Relaxed surfaces of TiFeSb (F-43m)

Miller indices refer to the conventional cell with roughly a = 6.0 Å. A slab's termination, or an adsorbate's site, needn't be the most stable one. Unless it was free, the lattice is the bulk crystal's, which may come from another functional.

A (111) slab (3 Fe, 3 Sb and 3 Ti atoms, net moment 1.4 μB), relaxed in RPBE with the first 3 atoms held:
9
Lattice="4.2579 0 0 -2.1289 3.6874 0 0 0 23.3913" pbc="T T F"
Sb 2.129 1.229 10.827
Fe 0 0 11.696
Ti 0 2.458 12.565
Sb 0 2.458 7.53
Fe 2.129 1.229 8.207
Ti 0 0 9.18
Sb 0 0 14.262
Fe 0 2.458 15.171
Ti 2.129 1.229 15.834

A (111) slab with C added as an adsorbate (1 C, 9 Fe, 9 Sb and 9 Ti atoms, net moment 4 μB), relaxed in RPBE with the first 18 atoms held:
28
Lattice="0 7.3748 0 -6.3868 3.6874 0 0 0 23.3913" pbc="T T F"
Sb -4.258 2.458 6.28
Sb 0 2.458 6.28
Sb -2.129 6.146 6.28
Fe -2.129 1.229 6.957
Fe -4.258 4.917 6.957
Fe 0 4.917 6.957
Ti 0 0 7.93
Ti -2.129 3.687 7.93
Ti -4.258 7.375 7.93
Sb -2.129 1.229 9.577
Sb -4.258 4.917 9.577
Sb 0 4.917 9.577
Fe 0 0 10.446
Fe -2.129 3.687 10.446
Fe -4.258 7.375 10.446
Ti -4.258 2.458 11.315
Ti 0 2.458 11.315
Ti -2.129 6.146 11.315
Sb -6.363 3.725 13.019
Sb -2.109 3.676 13.046
Sb -4.279 7.336 13.019
Fe -2.105 6.176 13.849
Fe -4.272 9.797 13.849
Fe -0.004 2.461 14.111
Ti -2.181 8.541 14.58
Ti -6.358 8.681 14.58
Ti -4.159 4.859 14.726
C -5.768 5.789 15.615

A (111) slab (9 Fe, 9 Sb and 9 Ti atoms, net moment 4 μB), relaxed in RPBE with the first 18 atoms held:
27
Lattice="0 7.3748 0 -6.3868 3.6874 0 0 0 23.3913" pbc="T T F"
Sb -4.258 2.458 6.28
Sb 0 2.458 6.28
Sb -2.129 6.146 6.28
Fe -2.129 1.229 6.957
Fe -4.258 4.917 6.957
Fe 0 4.917 6.957
Ti 0 0 7.93
Ti -2.129 3.687 7.93
Ti -4.258 7.375 7.93
Sb -2.129 1.229 9.577
Sb -4.258 4.917 9.577
Sb 0 4.917 9.577
Fe 0 0 10.446
Fe -2.129 3.687 10.446
Fe -4.258 7.375 10.446
Ti -4.258 2.458 11.315
Ti 0 2.458 11.315
Ti -2.129 6.146 11.315
Sb -6.386 3.689 13.013
Sb -2.126 3.686 13.016
Sb -4.258 7.373 13.013
Fe -6.384 6.144 13.922
Fe -2.128 6.148 13.917
Fe -4.259 9.831 13.917
Ti -4.256 4.915 14.583
Ti -6.38 8.613 14.584
Ti -2.133 8.594 14.584

A (111) slab (3 Fe, 3 Sb and 3 Ti atoms, net moment 2.9 μB), relaxed in r2SCAN with the first 5 atoms held:
9
Lattice="4.2408 0 0 -2.1204 3.6726 0 0 0 23.3565" pbc="T T F"
Sb 0 2.448 6.142
Fe 2.12 1.224 6.891
Ti 0 0 7.892
Sb 2.12 1.224 9.563
Fe 0 0 10.428
Ti 0 2.448 11.282
Sb 0 0 13.017
Fe 0 2.448 13.871
Ti 2.12 1.224 14.591

A (111) slab with H added as an adsorbate (9 Fe, 1 H, 9 Sb and 9 Ti atoms, net moment 9.6 μB), relaxed in r2SCAN with the first 15 atoms held:
28
Lattice="0 7.3453 0 -6.3612 3.6726 0 0 0 23.3565" pbc="T T F"
Sb -4.241 2.448 6.142
Sb 0 2.448 6.142
Sb -2.12 6.121 6.142
Fe -2.12 1.224 6.891
Fe -4.241 4.897 6.891
Fe 0 4.897 6.891
Ti 0 0 7.892
Ti -2.12 3.673 7.892
Ti -4.241 7.345 7.892
Sb -2.12 1.224 9.563
Sb -4.241 4.897 9.563
Sb 0 4.897 9.563
Fe 0 0 10.428
Fe -2.12 3.673 10.428
Fe -4.241 7.345 10.428
Ti -0.003 2.445 11.276
Ti -4.235 2.452 11.288
Ti -2.124 6.12 11.276
Sb -2.113 3.677 13.018
Sb -4.242 7.34 13.01
Sb -0.005 7.347 13.01
Fe -0.001 2.449 13.896
Fe -4.225 2.457 13.933
Fe -2.12 6.119 13.896
Ti -2.154 1.243 14.598
Ti -4.241 4.858 14.598
Ti -6.322 8.592 14.625
H -4.677 9.542 15.47

A (111) slab with H added as an adsorbate (9 Fe, 1 H, 9 Sb and 9 Ti atoms, net moment 9.7 μB), relaxed in r2SCAN with the first 15 atoms held:
28
Lattice="0 7.3453 0 -6.3612 3.6726 0 0 0 23.3565" pbc="T T F"
Sb -4.241 2.448 6.142
Sb 0 2.448 6.142
Sb -2.12 6.121 6.142
Fe -2.12 1.224 6.891
Fe -4.241 4.897 6.891
Fe 0 4.897 6.891
Ti 0 0 7.892
Ti -2.12 3.673 7.892
Ti -4.241 7.345 7.892
Sb -2.12 1.224 9.563
Sb -4.241 4.897 9.563
Sb 0 4.897 9.563
Fe 0 0 10.428
Fe -2.12 3.673 10.428
Fe -4.241 7.345 10.428
Ti -4.235 2.445 11.287
Ti -0.004 2.45 11.277
Ti -2.124 6.123 11.277
Sb -0.008 0.005 12.996
Sb -2.11 3.679 13.024
Sb -4.241 7.333 13.024
Fe -4.231 2.443 13.923
Fe -6.354 6.124 13.908
Fe -2.12 6.114 13.908
Ti -2.131 1.23 14.584
Ti -4.267 4.818 14.637
Ti -6.306 8.632 14.637
H -4.701 2.714 15.458

A (111) slab with N added as an adsorbate (9 Fe, 1 N, 9 Sb and 9 Ti atoms, net moment 11.5 μB), relaxed in r2SCAN with the first 15 atoms held:
28
Lattice="0 7.3453 0 -6.3612 3.6726 0 0 0 23.3565" pbc="T T F"
Sb -4.241 2.448 6.142
Sb 0 2.448 6.142
Sb -2.12 6.121 6.142
Fe -2.12 1.224 6.891
Fe -4.241 4.897 6.891
Fe 0 4.897 6.891
Ti 0 0 7.892
Ti -2.12 3.673 7.892
Ti -4.241 7.345 7.892
Sb -2.12 1.224 9.563
Sb -4.241 4.897 9.563
Sb 0 4.897 9.563
Fe 0 0 10.428
Fe -2.12 3.673 10.428
Fe -4.241 7.345 10.428
Ti 0 2.448 11.171
Ti -4.241 2.449 11.304
Ti -2.12 6.121 11.304
Sb -2.216 3.728 13.043
Sb 0 7.235 13.043
Sb -4.147 7.399 13.044
Fe -0.002 2.447 13.53
Fe -4.24 2.448 14.079
Fe -2.121 6.122 14.079
Ti -1.66 1.49 14.864
Ti 0 4.363 14.865
Ti -4.704 5.164 14.865
N 0 2.448 15.532

A (111) slab (9 Fe, 9 Sb and 9 Ti atoms, net moment 8.6 μB), relaxed in r2SCAN with the first 15 atoms held:
27
Lattice="0 7.3453 0 -6.3612 3.6726 0 0 0 23.3565" pbc="T T F"
Sb -4.241 2.448 6.142
Sb 0 2.448 6.142
Sb -2.12 6.121 6.142
Fe -2.12 1.224 6.891
Fe -4.241 4.897 6.891
Fe 0 4.897 6.891
Ti 0 0 7.892
Ti -2.12 3.673 7.892
Ti -4.241 7.345 7.892
Sb -2.12 1.224 9.563
Sb -4.241 4.897 9.563
Sb 0 4.897 9.563
Fe 0 0 10.428
Fe -2.12 3.673 10.428
Fe -4.241 7.345 10.428
Ti -4.241 2.448 11.281
Ti 0 2.448 11.282
Ti -2.121 6.121 11.281
Sb -2.121 3.672 13.018
Sb -4.241 7.345 13.018
Sb -0.001 7.345 13.018
Fe -4.241 2.448 13.879
Fe -0.001 2.448 13.877
Fe -2.121 6.121 13.879
Ti -4.24 4.895 14.597
Ti -0.001 4.898 14.597
Ti -2.123 8.568 14.597
